Relaxed surfaces of GaN (P63mc)

Miller indices refer to the conventional cell with roughly a = 3.2 Å, c = 5.2 Å. A slab's termination, or an adsorbate's site, needn't be the most stable one. Unless it was free, the lattice is the bulk crystal's, which may come from another functional.

A (10-10) slab (12 Ga and 12 N atoms), relaxed in r2SCAN+rVV10:
24
Lattice="3.1763 0 0 0 5.173 0 0 0 28.6108" pbc="T T F"
N 1.588 1.939 6.989
Ga 1.588 0.147 7.236
Ga 0 2.557 7.789
N 0 4.502 7.87
N 0 1.946 9.718
Ga 0 0.009 9.764
Ga 1.588 2.566 10.621
N 1.588 4.522 10.638
N 1.588 1.94 12.472
Ga 1.588 5.167 12.48
Ga 0 2.575 13.384
N 0 4.525 13.388
N 0 1.938 15.223
Ga 0 5.162 15.227
Ga 1.588 2.58 16.131
N 1.588 4.527 16.139
N 1.588 1.935 17.973
Ga 1.588 5.152 17.99
Ga 0 2.596 18.847
N 0 4.532 18.893
N 0 1.915 20.74
Ga 0 5.143 20.822
Ga 1.588 2.734 21.375
N 1.588 4.525 21.622

A (11-20) slab (14 Ga and 14 N atoms), relaxed in r2SCAN+rVV10:
28
Lattice="5.173 0 0 0 5.5016 0 0 0 23.469" pbc="T T F"
N 4.503 1.821 6.958
N 1.916 3.681 6.958
Ga 2.693 2.014 7.169
Ga 0.107 3.488 7.169
N 1.929 0.916 8.546
Ga 5.156 0.902 8.506
Ga 2.57 4.6 8.506
N 4.515 4.586 8.546
N 4.527 1.824 10.141
N 1.941 3.678 10.141
Ga 2.577 1.84 10.158
Ga 5.163 3.661 10.158
N 1.935 0.917 11.734
Ga 5.158 0.918 11.734
Ga 2.571 4.583 11.734
N 4.521 4.585 11.734
Ga 2.577 1.84 13.311
N 4.527 1.824 13.328
N 1.941 3.678 13.328
Ga 5.163 3.661 13.311
N 1.929 0.916 14.923
N 4.515 4.586 14.923
Ga 5.156 0.902 14.963
Ga 2.57 4.6 14.963
Ga 2.693 2.014 16.3
Ga 0.107 3.488 16.3
N 4.503 1.821 16.511
N 1.916 3.681 16.511

A (21-30) slab (20 Ga and 20 N atoms), relaxed in r2SCAN+rVV10:
40
Lattice="5.173 0 0 0 8.4038 0 0 0 23.6438" pbc="T T F"
N 1.918 6.582 6.941
Ga 0.117 6.434 7.191
N 4.499 4.771 7.33
Ga 2.69 5.001 7.504
N 1.928 1.208 8.011
Ga 2.555 7.849 8.23
Ga 0.128 1.111 8.252
N 4.503 7.8 8.301
Ga 5.159 4.168 9.02
N 1.929 4.181 9.061
Ga 2.568 2.376 9.343
N 4.508 2.387 9.398
N 1.941 7.198 10.06
Ga 5.167 7.172 10.104
N 4.523 5.381 10.445
Ga 2.57 5.409 10.453
N 1.936 1.806 11.125
Ga 5.166 1.805 11.158
Ga 2.564 8.402 11.446
N 4.519 8.401 11.456
N 1.933 4.805 12.188
Ga 5.15 4.804 12.198
Ga 2.579 2.997 12.486
N 4.522 2.996 12.519
N 1.937 7.825 13.199
Ga 5.157 7.797 13.191
Ga 2.58 6.034 13.54
N 4.528 6.008 13.584
N 1.922 2.415 14.246
Ga 5.154 2.426 14.301
Ga 2.572 0.634 14.623
N 4.515 0.621 14.583
N 1.917 5.405 15.343
Ga 2.715 3.691 15.392
Ga 5.142 5.357 15.413
N 4.515 3.595 15.633
Ga 0.103 8.205 16.14
N 1.912 0.032 16.314
Ga 2.703 6.772 16.453
N 4.505 6.624 16.703

A (10-10) slab (16 Ga and 16 N atoms), relaxed in r2SCAN+rVV10 with the first 8 atoms held:
32
Lattice="3.1763 0 0 0 5.173 0 0 0 34.1124" pbc="T T F"
Ga 0 0.001 15.222
N 0 1.95 15.222
Ga 1.588 2.587 16.139
N 1.588 4.536 16.139
Ga 1.588 0.001 17.973
N 1.588 1.95 17.973
Ga 0 2.587 18.89
N 0 4.536 18.89
N 1.588 1.949 6.989
Ga 1.588 0.157 7.235
Ga 0 2.567 7.789
N 0 4.511 7.87
N 0 1.955 9.717
Ga 0 0.019 9.764
Ga 1.588 2.575 10.62
N 1.588 4.531 10.638
Ga 1.588 0.005 12.478
N 1.588 1.951 12.472
Ga 0 2.586 13.386
N 0 4.536 13.387
Ga 0 0 20.727
N 0 1.95 20.726
Ga 1.588 2.592 21.634
N 1.588 4.538 21.641
N 1.588 1.945 23.475
Ga 1.588 5.162 23.492
Ga 0 2.606 24.349
N 0 4.542 24.395
N 0 1.925 26.242
Ga 0 5.153 26.324
Ga 1.588 2.744 26.877
N 1.588 4.535 27.123
